Relaxed crystal structures

Al2TiO5 (Pnma), relaxed in r2SCAN:
{"group": "Pbnm", "cell": {"a": 7.515, "b": 7.756, "c": 6.138}, "sites": [["Al", "4a", 0, 0, 0], ["Al", "4c", 0.1676, 0.3305, 0.25], ["Ti", "4c", 0.1231, 0.3195, 0.75], ["O", "4c", 0.3423, 0.4207, 0.75], ["O", "4c", 0.3896, 0.3989, 0.25], ["O", "4c", 0.5321, -0.012, 0.75], ["O", "8d", 0.1286, 0.2046, 0.4811]]}

Al2TiO5 (Pbam), relaxed in r2SCAN:
{"group": "Pbam", "cell": {"a": 7.735, "b": 7.921, "c": 2.992}, "sites": [["Al", "4g", 0.1405, 0.339, 0], ["Ti", "2b", 0, 0, 0.5], ["O", "2c", 0, 0.5, 0], ["O", "4g", 0.1409, 0.9186, 0], ["O", "4h", 0.1264, 0.2162, 0.5]]}

Ga2TiO5 (Pnma), relaxed in r2SCAN:
{"group": "Pbnm", "cell": {"a": 7.94, "b": 8.096, "c": 6.089}, "sites": [["Ti", "4a", 0, 0, 0], ["Ga", "4c", 0.1474, 0.337, 0.25], ["Ga", "4c", 0.1388, 0.3403, 0.75], ["O", "4c", 0.3614, 0.4205, 0.75], ["O", "4c", 0.3705, 0.4175, 0.25], ["O", "4c", 0.5306, -0.021, 0.75], ["O", "8d", 0.1287, 0.2075, 0.4994]]}

TiO2 (Cmcm), relaxed in r2SCAN:
{"group": "Cmcm", "cell": {"a": 2.996, "b": 14.006, "c": 3.721}, "sites": [["Ti", "4c", 0, 0.6712, 0.25], ["O", "4c", 0, 0.2858, 0.25], ["O", "4c", 0, 0.0981, 0.25]]}

TiTa2O7 (C2/c), relaxed in r2SCAN:
{"group": "C2/c", "cell": {"a": 17.285, "b": 4.808, "c": 5.507, "beta": 90.15}, "sites": [["Ti", "4c", 0.25, 0.25, 0], ["Ta", "8f", 0.1005, 0.2496, 0.3163], ["O", "4e", 0, 0.0972, 0.25], ["O", "8f", 0.0767, 0.56, 0.0965], ["O", "8f", 0.1487, 0.0687, 0.9953], ["O", "8f", 0.2107, 0.5723, 0.7934]]}

GaAlTiO5 (Pnma), relaxed in r2SCAN:
{"group": "Pbnm", "cell": {"a": 7.632, "b": 7.851, "c": 6.195}, "sites": [["Al", "4a", 0, 0, 0], ["Ga", "4c", 0.1644, 0.3322, 0.25], ["Ti", "4c", 0.1325, 0.3176, 0.75], ["O", "4c", 0.3496, 0.4142, 0.75], ["O", "4c", 0.3922, 0.4037, 0.25], ["O", "4c", 0.5181, -0.0144, 0.75], ["O", "8d", 0.1327, 0.1988, 0.4889]]}

LiTi2V3O12 (Cmcm), relaxed in PBEsol:
{"group": "Cmcm", "cell": {"a": 5.626, "b": 8.365, "c": 18.92}, "sites": [["Li", "4a", 0, 0, 0], ["Ti", "8f", 0, -0.0239, 0.1635], ["V", "8f", 0, 0.3343, 0.0904], ["V", "4c", 0, 0.6146, 0.25], ["O", "8f", 0, 0.2371, 0.017], ["O", "8f", 0, 0.2005, 0.1587], ["O", "8f", 0, 0.7383, 0.1813], ["O", "16h", 0.2583, 0.4534, 0.0976], ["O", "8g", 0.2659, 0.4974, 0.25]]}

MgTi3V2Si2O16 (C2/m), relaxed in PBEsol:
{"group": "C2/m", "cell": {"a": 8.105, "b": 5.463, "c": 12.437, "beta": 90.51}, "sites": [["Mg", "2a", 0, 0, 0], ["Ti", "2c", 0, 0, 0.5], ["Ti", "4i", 0.9852, 0, 0.251], ["V", "4i", 0.3543, 0, 0.1321], ["Si", "4i", 0.6455, 0, 0.3794], ["O", "4i", 0.2476, 0, 0.0199], ["O", "4i", 0.2286, 0, 0.2374], ["O", "4i", 0.7641, 0, 0.2738], ["O", "4i", 0.7722, 0, 0.4803], ["O", "8j", 0.4786, 0.2653, 0.1367], ["O", "8j", 0.5278, 0.2513, 0.3781]]}

MgTi3V2Si2O16 (C2/m), relaxed in r2SCAN:
{"group": "C2/m", "cell": {"a": 8.083, "b": 5.47, "c": 12.432, "beta": 90.46}, "sites": [["Mg", "2a", 0, 0, 0], ["Ti", "2c", 0, 0, 0.5], ["Ti", "4i", 0.9855, 0, 0.2502], ["V", "4i", 0.355, 0, 0.1311], ["Si", "4i", 0.6455, 0, 0.379], ["O", "4i", 0.2477, 0, 0.0193], ["O", "4i", 0.2304, 0, 0.2371], ["O", "4i", 0.7638, 0, 0.2737], ["O", "4i", 0.7715, 0, 0.4798], ["O", "8j", 0.4794, 0.2656, 0.1357], ["O", "8j", 0.5286, 0.2504, 0.3778]]}

MgTi3V2Si2O16 (P-4), relaxed in r2SCAN:
{"group": "P-4", "cell": {"a": 5.647, "c": 16.312}, "sites": [["Mg", "1a", 0, 0, 0], ["Ti", "1b", 0, 0, 0.5], ["Ti", "2f", 0.5, 0.5, 0.264], ["V", "2g", 0, 0.5, 0.1329], ["Si", "2g", 0, 0.5, 0.618], ["O", "4h", 0.0299, 0.2639, 0.0745], ["O", "4h", 0.2481, 0.5308, 0.1976], ["O", "4h", 0.4762, 0.2355, 0.3257], ["O", "4h", 0.264, 0.9782, 0.4383]]}

MgTi3V2Si2O16 (P21/c), relaxed in r2SCAN:
{"group": "P2_1/c", "cell": {"a": 12.507, "b": 4.87, "c": 9.08, "beta": 90}, "sites": [["Mg", "2a", 0, 0, 0], ["Ti", "2b", 0.5, 0, 0], ["Ti", "4e", 0.2483, 0.9772, 0.9993], ["V", "4e", 0.1272, 0.4794, 0.1863], ["Si", "4e", 0.3779, 0.5171, 0.8222], ["O", "4e", 0.1355, 0.8185, 0.1148], ["O", "4e", 0.1333, 0.4021, 0.377], ["O", "4e", 0.0171, 0.3323, 0.1284], ["O", "4e", 0.2323, 0.3184, 0.1151], ["O", "4e", 0.3779, 0.1996, 0.8856], ["O", "4e", 0.376, 0.5721, 0.6403], ["O", "4e", 0.273, 0.6799, 0.8838], ["O", "4e", 0.4777, 0.6876, 0.8871]]}
